Relaxed structures from a DFT study of Si2H6 adsorbed on bare W(110)

They can include metastable forms and reference structures, such as a clean host or a free molecule. Learned potentials proposed many of the starting structures, and made any amorphous part.

A slab (H6Si2W64), relaxed in r2SCAN+rVV10 with the first 32 atoms held:
72
Lattice="10.9511 0 0 -3.6504 10.3248 0 0 0 28" pbc="T T F"
W 0.913 1.291 5
W 3.65 1.291 5
W 6.388 1.291 5
W 9.126 1.291 5
W 0 3.872 5
W 2.738 3.872 5
W 5.476 3.872 5
W 8.213 3.872 5
W -0.913 6.453 5
W 1.825 6.453 5
W 4.563 6.453 5
W 7.301 6.453 5
W -1.825 9.034 5
W 0.913 9.034 5
W 3.65 9.034 5
W 6.388 9.034 5
W 0 0 7.235
W 2.738 0 7.235
W 5.476 0 7.235
W 8.213 0 7.235
W -0.913 2.581 7.235
W 1.825 2.581 7.235
W 4.563 2.581 7.235
W 7.301 2.581 7.235
W -1.825 5.162 7.235
W 0.913 5.162 7.235
W 3.65 5.162 7.235
W 6.388 5.162 7.235
W -2.738 7.744 7.235
W 0 7.744 7.235
W 2.738 7.744 7.235
W 5.476 7.744 7.235
W 0.924 1.284 9.49
W 3.667 1.279 9.465
W 6.396 1.301 9.483
W 9.14 1.302 9.455
W 0.004 3.869 9.482
W 2.747 3.863 9.49
W 5.482 3.888 9.455
W 8.217 3.876 9.482
W -0.916 6.448 9.481
W 1.819 6.436 9.455
W 4.553 6.462 9.49
W 7.296 6.456 9.481
W -1.839 9.023 9.455
W 0.905 9.024 9.483
W 3.634 9.046 9.465
W 6.377 9.04 9.49
W 0 0 11.646
W -0.902 2.578 11.631
W 7.308 2.591 11.616
W -1.825 5.162 11.64
W 0.919 5.153 11.631
W 3.651 5.162 11.646
W 6.382 5.171 11.631
W -0.007 7.734 11.616
W 8.203 7.746 11.631
W 8.234 0.014 11.705
W 1.8 2.599 11.654
W 4.57 2.606 11.705
W 2.731 7.719 11.705
W 5.501 7.726 11.654
W -0.933 10.31 11.705
W 5.476 0 11.758
H 2.529 0.116 13.508
H 4.382 2.74 13.508
H 2.92 7.584 13.508
H 4.773 10.207 13.508
Si 4.031 1.021 13.581
Si 3.269 9.304 13.581
H 3.97 1.064 15.061
H 3.33 9.261 15.06

A slab (H6Si2W64), relaxed in rev-vdW-DF2 with the first 32 atoms held:
72
Lattice="10.9873 0 0 -3.6624 10.3589 0 0 0 28.0924" pbc="T T F"
W 0.916 1.295 5.016
W 3.662 1.295 5.016
W 6.409 1.295 5.016
W 9.156 1.295 5.016
W 0 3.885 5.016
W 2.747 3.885 5.016
W 5.494 3.885 5.016
W 8.24 3.885 5.016
W -0.916 6.474 5.016
W 1.831 6.474 5.016
W 4.578 6.474 5.016
W 7.325 6.474 5.016
W -1.831 9.064 5.016
W 0.916 9.064 5.016
W 3.662 9.064 5.016
W 6.409 9.064 5.016
W 0 0 7.259
W 2.747 0 7.259
W 5.494 0 7.259
W 8.24 0 7.259
W -0.916 2.59 7.259
W 1.831 2.59 7.259
W 4.578 2.59 7.259
W 7.325 2.59 7.259
W -1.831 5.179 7.259
W 0.916 5.179 7.259
W 3.662 5.179 7.259
W 6.409 5.179 7.259
W -2.747 7.77 7.259
W 0 7.77 7.259
W 2.747 7.77 7.259
W 5.494 7.77 7.259
W 0.918 1.289 9.509
W 3.662 1.294 9.505
W 6.404 1.299 9.505
W 9.149 1.303 9.514
W -0.015 3.865 9.484
W 2.725 3.877 9.495
W 5.486 3.892 9.516
W 8.23 3.89 9.506
W -0.91 6.464 9.502
W 1.831 6.478 9.512
W 4.565 6.482 9.492
W 7.315 6.483 9.508
W -1.815 9.056 9.513
W 0.939 9.064 9.505
W 3.691 9.072 9.498
W 6.425 9.076 9.483
W -0.003 0.005 11.658
W 2.74 0.022 11.683
W 5.489 0.011 11.677
W 8.223 0.015 11.659
W 1.833 2.572 11.671
W 4.579 2.576 11.68
W 7.311 2.595 11.685
W 10.064 2.589 11.66
W 0.902 5.141 11.704
W 3.685 5.128 11.735
W 6.433 5.163 11.68
W 9.13 5.183 11.654
W -2.742 7.773 11.677
W 5.521 7.789 11.724
W -0.058 7.81 11.753
W 2.738 7.803 11.751
H 5.725 7.758 13.533
H 3.832 5.04 13.557
H 0.959 5.183 13.556
Si 4.249 6.769 13.601
Si 1.331 6.85 13.623
H -0.189 7.714 13.596
H 4.312 6.724 15.089
H 1.408 6.821 15.114

A slab (H6Si2W64), relaxed in vdW-DF2 with the first 32 atoms held:
72
Lattice="11.2424 0 0 -3.7475 10.5994 0 0 0 28.7448" pbc="T T F"
W 0.937 1.325 5.133
W 3.747 1.325 5.133
W 6.558 1.325 5.133
W 9.369 1.325 5.133
W 0 3.975 5.133
W 2.811 3.975 5.133
W 5.622 3.975 5.133
W 8.431 3.975 5.133
W -0.937 6.625 5.133
W 1.873 6.625 5.133
W 4.684 6.625 5.133
W 7.495 6.625 5.133
W -1.874 9.274 5.133
W 0.937 9.274 5.133
W 3.747 9.274 5.133
W 6.558 9.274 5.133
W 0 0 7.428
W 2.811 0 7.428
W 5.622 0 7.428
W 8.431 0 7.428
W -0.937 2.65 7.428
W 1.873 2.65 7.428
W 4.684 2.65 7.428
W 7.495 2.65 7.428
W -1.874 5.299 7.428
W 0.937 5.299 7.428
W 3.747 5.299 7.428
W 6.558 5.299 7.428
W -2.811 7.95 7.428
W 0 7.95 7.428
W 2.811 7.95 7.428
W 5.622 7.95 7.428
W 0.938 1.319 9.732
W 3.747 1.324 9.727
W 6.553 1.329 9.727
W 9.362 1.334 9.738
W -0.012 3.957 9.711
W 2.788 3.969 9.721
W 5.612 3.982 9.738
W 8.424 3.98 9.728
W -0.929 6.615 9.728
W 4.668 6.635 9.725
W 7.483 6.636 9.729
W -1.858 9.267 9.733
W 0.963 9.272 9.732
W 3.778 9.28 9.724
W 6.572 9.287 9.707
W 1.874 6.626 9.75
W -0.002 0.006 11.931
W 5.621 0.009 11.949
W 8.415 0.011 11.929
W 1.873 2.637 11.944
W 10.298 2.648 11.935
W 6.59 5.276 11.946
W 9.344 5.3 11.922
W 8.429 7.954 11.942
W 2.803 0.028 11.955
W 4.685 2.634 11.95
W 7.481 2.652 11.96
W 3.788 5.238 12.023
W 0.931 5.26 11.994
W -0.081 8.004 12.022
W 5.646 7.967 12.015
W 2.789 7.981 12.054
H 3.897 5.248 13.874
H 0.954 5.439 13.882
Si 4.329 6.94 13.919
H -0.171 7.839 13.901
H 5.783 7.914 13.852
Si 1.327 7.068 13.955
H 4.378 6.908 15.398
H 1.416 7.07 15.437

A slab (H6Si2W64), relaxed in RPBE with the first 32 atoms held:
72
Lattice="11.0749 0 0 -3.6916 10.4415 0 0 0 28.3164" pbc="T T F"
W 0.923 1.306 5.057
W 3.691 1.306 5.057
W 6.46 1.306 5.057
W 9.229 1.306 5.057
W 0 3.916 5.057
W 2.769 3.916 5.057
W 5.538 3.916 5.057
W 8.306 3.916 5.057
W -0.923 6.526 5.057
W 1.846 6.526 5.057
W 4.615 6.526 5.057
W 7.383 6.526 5.057
W -1.846 9.136 5.057
W 0.923 9.136 5.057
W 3.691 9.136 5.057
W 6.46 9.136 5.057
W 0 0 7.317
W 2.769 0 7.317
W 5.538 0 7.317
W 8.306 0 7.317
W -0.923 2.61 7.317
W 1.846 2.61 7.317
W 4.615 2.61 7.317
W 7.384 2.61 7.317
W -1.846 5.22 7.317
W 0.923 5.22 7.317
W 3.691 5.22 7.317
W 6.46 5.22 7.317
W -2.769 7.831 7.317
W 0 7.831 7.317
W 2.769 7.831 7.317
W 5.538 7.831 7.317
W 0.925 1.299 9.587
W 3.691 1.304 9.584
W 6.456 1.31 9.582
W 9.222 1.313 9.591
W -0.015 3.896 9.563
W 2.745 3.907 9.575
W 5.528 3.924 9.595
W 8.295 3.921 9.583
W -0.917 6.514 9.581
W 1.846 6.53 9.591
W 4.601 6.534 9.572
W 7.373 6.535 9.588
W -1.828 9.127 9.593
W 0.948 9.136 9.584
W 3.721 9.144 9.578
W 6.477 9.149 9.562
W 11.072 0.003 11.748
W 10.145 2.61 11.749
W 9.203 5.225 11.746
W 2.763 0.02 11.775
W 5.532 0.012 11.768
W 8.288 0.013 11.75
W 1.849 2.594 11.761
W 4.615 2.599 11.772
W 7.369 2.615 11.774
W 0.908 5.183 11.803
W 3.713 5.171 11.836
W 6.484 5.204 11.774
W -2.762 7.834 11.77
W 5.564 7.85 11.824
W -0.054 7.869 11.857
W 2.761 7.865 11.851
H 5.77 7.796 13.638
H 3.892 5.091 13.663
H 0.976 5.209 13.656
Si 4.272 6.831 13.706
Si 1.345 6.891 13.725
H -0.176 7.78 13.703
H 4.343 6.787 15.198
H 1.4 6.857 15.221

A slab (H6Si2W64), relaxed in rev-vdW-DF2 with the first 32 atoms held:
72
Lattice="10.9873 0 0 -3.6624 10.3589 0 0 0 28.0924" pbc="T T F"
W 0.916 1.295 5.016
W 3.662 1.295 5.016
W 6.409 1.295 5.016
W 9.156 1.295 5.016
W 0 3.885 5.016
W 2.747 3.885 5.016
W 5.494 3.885 5.016
W 8.24 3.885 5.016
W -0.916 6.474 5.016
W 1.831 6.474 5.016
W 4.578 6.474 5.016
W 7.325 6.474 5.016
W -1.831 9.064 5.016
W 0.916 9.064 5.016
W 3.662 9.064 5.016
W 6.409 9.064 5.016
W 0 0 7.259
W 2.747 0 7.259
W 5.494 0 7.259
W 8.24 0 7.259
W -0.916 2.59 7.259
W 1.831 2.59 7.259
W 4.578 2.59 7.259
W 7.325 2.59 7.259
W -1.831 5.179 7.259
W 0.916 5.179 7.259
W 3.662 5.179 7.259
W 6.409 5.179 7.259
W -2.747 7.77 7.259
W 0 7.77 7.259
W 2.747 7.77 7.259
W 5.494 7.77 7.259
W 0.927 1.288 9.518
W 3.68 1.282 9.492
W 6.416 1.304 9.511
W 9.17 1.306 9.483
W 0.005 3.881 9.512
W 2.757 3.876 9.518
W 5.5 3.901 9.482
W 8.243 3.889 9.51
W -0.918 6.47 9.51
W 1.825 6.458 9.482
W 4.568 6.483 9.518
W 7.32 6.478 9.512
W -1.844 9.053 9.483
W 0.909 9.054 9.511
W 3.645 9.076 9.492
W 6.398 9.071 9.518
W 7.338 2.608 11.648
W -0.013 7.751 11.648
W 0 0 11.677
W 8.263 0.018 11.735
W -0.903 2.589 11.668
W 1.809 2.605 11.684
W 4.588 2.616 11.735
W -1.831 5.179 11.677
W 0.921 5.167 11.668
W 3.663 5.179 11.677
W 6.405 5.191 11.668
W 2.737 7.742 11.735
W 5.516 7.753 11.684
W 8.228 7.769 11.667
W -0.938 10.34 11.735
W 5.494 0 11.778
H 2.555 0.082 13.552
Si 4.05 1.02 13.621
H 4.435 2.743 13.552
H 2.891 7.615 13.552
Si 3.274 9.339 13.621
H 4.771 10.275 13.552
H 3.997 1.058 15.111
H 3.327 9.302 15.11

A slab (H6Si2W64), relaxed in vdW-DF2 with the first 32 atoms held:
72
Lattice="11.2424 0 0 -3.7475 10.5994 0 0 0 28.7448" pbc="T T F"
W 0.937 1.325 5.133
W 3.747 1.325 5.133
W 6.558 1.325 5.133
W 9.369 1.325 5.133
W 0 3.975 5.133
W 2.811 3.975 5.133
W 5.622 3.975 5.133
W 8.431 3.975 5.133
W -0.937 6.625 5.133
W 1.873 6.625 5.133
W 4.684 6.625 5.133
W 7.495 6.625 5.133
W -1.874 9.274 5.133
W 0.937 9.274 5.133
W 3.747 9.274 5.133
W 6.558 9.274 5.133
W 0 0 7.428
W 2.811 0 7.428
W 5.622 0 7.428
W 8.431 0 7.428
W -0.937 2.65 7.428
W 1.873 2.65 7.428
W 4.684 2.65 7.428
W 7.495 2.65 7.428
W -1.874 5.299 7.428
W 0.937 5.299 7.428
W 3.747 5.299 7.428
W 6.558 5.299 7.428
W -2.811 7.95 7.428
W 0 7.95 7.428
W 2.811 7.95 7.428
W 5.622 7.95 7.428
W 0.95 1.316 9.74
W 3.769 1.31 9.726
W 6.566 1.336 9.738
W 9.382 1.335 9.705
W 0.003 3.972 9.733
W 2.823 3.965 9.74
W 5.626 3.99 9.705
W 8.435 3.979 9.734
W -0.94 6.62 9.734
W 1.869 6.609 9.705
W 4.671 6.634 9.74
W 7.492 6.627 9.733
W -1.887 9.264 9.705
W 0.929 9.264 9.738
W 3.727 9.289 9.726
W 6.545 9.284 9.74
W 0 0 11.944
W -0.925 2.649 11.94
W 1.841 2.673 11.947
W 7.509 2.67 11.917
W 0.941 5.289 11.939
W 3.747 5.3 11.944
W 6.554 5.311 11.939
W -0.014 7.93 11.917
W 5.654 7.926 11.947
W 8.42 7.95 11.939
W 8.456 0.014 12.026
W 4.69 2.678 12.026
W -1.874 5.3 11.952
W 2.805 7.922 12.026
W -0.961 10.585 12.026
W 5.621 0 12.062
H 2.7 0.131 13.875
Si 4.192 1.011 13.943
H 4.524 2.711 13.875
H 2.973 7.889 13.875
Si 3.302 9.589 13.943
H 4.795 10.466 13.875
H 4.166 1.029 15.424
H 3.327 9.571 15.424

A slab (H6Si2W64), relaxed in RPBE with the first 32 atoms held:
72
Lattice="11.0749 0 0 -3.6916 10.4415 0 0 0 28.3164" pbc="T T F"
W 0.923 1.306 5.057
W 3.691 1.306 5.057
W 6.46 1.306 5.057
W 9.229 1.306 5.057
W 0 3.916 5.057
W 2.769 3.916 5.057
W 5.538 3.916 5.057
W 8.306 3.916 5.057
W -0.923 6.526 5.057
W 1.846 6.526 5.057
W 4.615 6.526 5.057
W 7.383 6.526 5.057
W -1.846 9.136 5.057
W 0.923 9.136 5.057
W 3.691 9.136 5.057
W 6.46 9.136 5.057
W 0 0 7.317
W 2.769 0 7.317
W 5.538 0 7.317
W 8.306 0 7.317
W -0.923 2.61 7.317
W 1.846 2.61 7.317
W 4.615 2.61 7.317
W 7.384 2.61 7.317
W -1.846 5.22 7.317
W 0.923 5.22 7.317
W 3.691 5.22 7.317
W 6.46 5.22 7.317
W -2.769 7.831 7.317
W 0 7.831 7.317
W 2.769 7.831 7.317
W 5.538 7.831 7.317
W 0.936 1.298 9.597
W 3.711 1.292 9.572
W 6.468 1.315 9.591
W 9.243 1.317 9.561
W 0.006 3.912 9.588
W 2.78 3.906 9.597
W 5.544 3.932 9.561
W 8.309 3.92 9.588
W -0.926 6.521 9.588
W 1.839 6.509 9.561
W 4.603 6.535 9.597
W 7.378 6.53 9.588
W -1.86 9.124 9.561
W 0.916 9.126 9.591
W 3.673 9.149 9.572
W 6.448 9.144 9.597
W 7.394 2.625 11.741
W -0.01 7.816 11.741
W 0 0 11.77
W 8.328 0.017 11.835
W -0.91 2.608 11.756
W 1.822 2.627 11.777
W 4.624 2.637 11.835
W -1.845 5.221 11.764
W 0.929 5.21 11.756
W 3.692 5.221 11.77
W 6.455 5.231 11.756
W 2.76 7.804 11.834
W 5.561 7.814 11.777
W 8.294 7.833 11.756
W -0.945 10.424 11.835
W 5.538 0 11.887
H 2.571 0.105 13.655
Si 4.084 1.028 13.725
H 4.448 2.762 13.655
H 2.937 7.679 13.656
Si 3.299 9.414 13.725
H 4.814 10.335 13.655
H 4.012 1.079 15.217
H 3.37 9.364 15.217
